Relaxed structures from a DFT study of I in place of one Co atom 3.8 Å below the Si-terminated CoSi2(111) surface

They can include metastable forms, forms that only their symmetry keeps from distorting, and reference structures, such as a clean host or a free molecule. Many lattices were held, and may come from another functional. Learned potentials proposed many of the starting structures, and made any amorphous part.

A slab (15 Co, 1 I and 32 Si atoms), relaxed in rev-vdW-DF2 with the first 12 atoms held:
48
Lattice="7.5604 0 0 -3.7802 6.5475 0 0 0 24.3" pbc="T T F"
Si 0 2.183 5.5
Si 3.78 2.183 5.5
Si -1.89 5.456 5.5
Si 1.89 5.456 5.5
Co 1.89 1.091 6.272
Co 5.67 1.091 6.272
Co 0 4.365 6.272
Co 3.78 4.365 6.272
Si 0 0 7.043
Si 3.78 0 7.043
Si -1.89 3.274 7.043
Si 1.89 3.274 7.043
Si 1.891 1.098 8.563
Si 5.671 1.091 8.557
Si 0.006 4.361 8.563
Si 3.775 4.361 8.564
Co 3.783 0.001 9.354
Co 7.558 0.001 9.354
Co 1.89 3.274 9.405
Co 5.671 3.27 9.354
Si -1.889 5.456 10.096
Si -0.004 2.179 10.161
Si 3.786 2.179 10.16
Si 1.89 5.462 10.161
Si 3.783 0.001 11.657
Si 7.559 0.001 11.658
Si 1.891 3.273 11.717
Si 5.671 3.27 11.658
Co -1.889 5.456 12.393
Co -0.025 2.167 12.491
Co 3.807 2.167 12.491
Co 1.891 5.486 12.491
Si 1.891 1.09 13.219
Si 5.671 1.091 13.238
Si 0.001 4.364 13.219
Si 3.781 4.365 13.219
Si -1.89 5.455 14.698
Si -0.041 2.157 14.794
Si 3.823 2.158 14.794
Si 1.891 5.504 14.795
Co 1.891 1.098 15.538
Co 0.007 4.36 15.539
Co 3.775 4.36 15.538
Si -1.889 3.343 16.197
Si 1.891 3.272 16.175
Si -3.716 6.51 16.196
Si -0.06 6.511 16.195
I 5.666 1.095 18.111

A slab (15 Co, 1 I and 32 Si atoms), relaxed in rev-vdW-DF2 with the first 12 atoms held:
48
Lattice="7.5604 0 0 -3.7802 6.5475 0 0 0 24.3" pbc="T T F"
Si 0 2.183 5.5
Si 3.78 2.183 5.5
Si -1.89 5.456 5.5
Si 1.89 5.456 5.5
Co 1.89 1.091 6.272
Co 5.67 1.091 6.272
Co 0 4.365 6.272
Co 3.78 4.365 6.272
Si 0 0 7.043
Si 3.78 0 7.043
Si -1.89 3.274 7.043
Si 1.89 3.274 7.043
Si 1.89 1.091 8.54
Si 5.67 1.12 8.532
Si -0.025 4.35 8.532
Si 3.805 4.35 8.532
Co 0.006 0.003 9.431
Co 3.774 0.003 9.431
Co -1.89 3.274 9.419
Co 1.89 3.267 9.432
Si 1.89 5.456 9.841
Si -0.04 2.205 10.202
Si 3.82 2.205 10.202
Si -1.89 5.41 10.201
Si 0.284 0.164 11.663
Si 3.497 0.164 11.662
Si 1.89 2.945 11.663
Si -1.89 3.274 11.712
Co 0.002 2.181 12.686
Co 3.778 2.181 12.686
Co -1.89 5.459 12.686
I 1.891 5.456 12.765
Si 1.89 1.091 13.61
Si 5.67 1.445 13.683
Si -0.306 4.188 13.682
Si 4.087 4.188 13.682
Si 0.039 2.16 15.141
Si 3.742 2.16 15.141
Si -1.89 5.501 15.141
Si 1.891 5.456 15.759
Co 1.891 1.091 15.925
Co 5.671 1.117 15.914
Co -0.022 4.352 15.913
Co 3.803 4.352 15.913
Si 0.06 0.034 16.641
Si 3.722 0.034 16.641
Si 1.891 3.205 16.641
Si -1.89 3.274 16.637
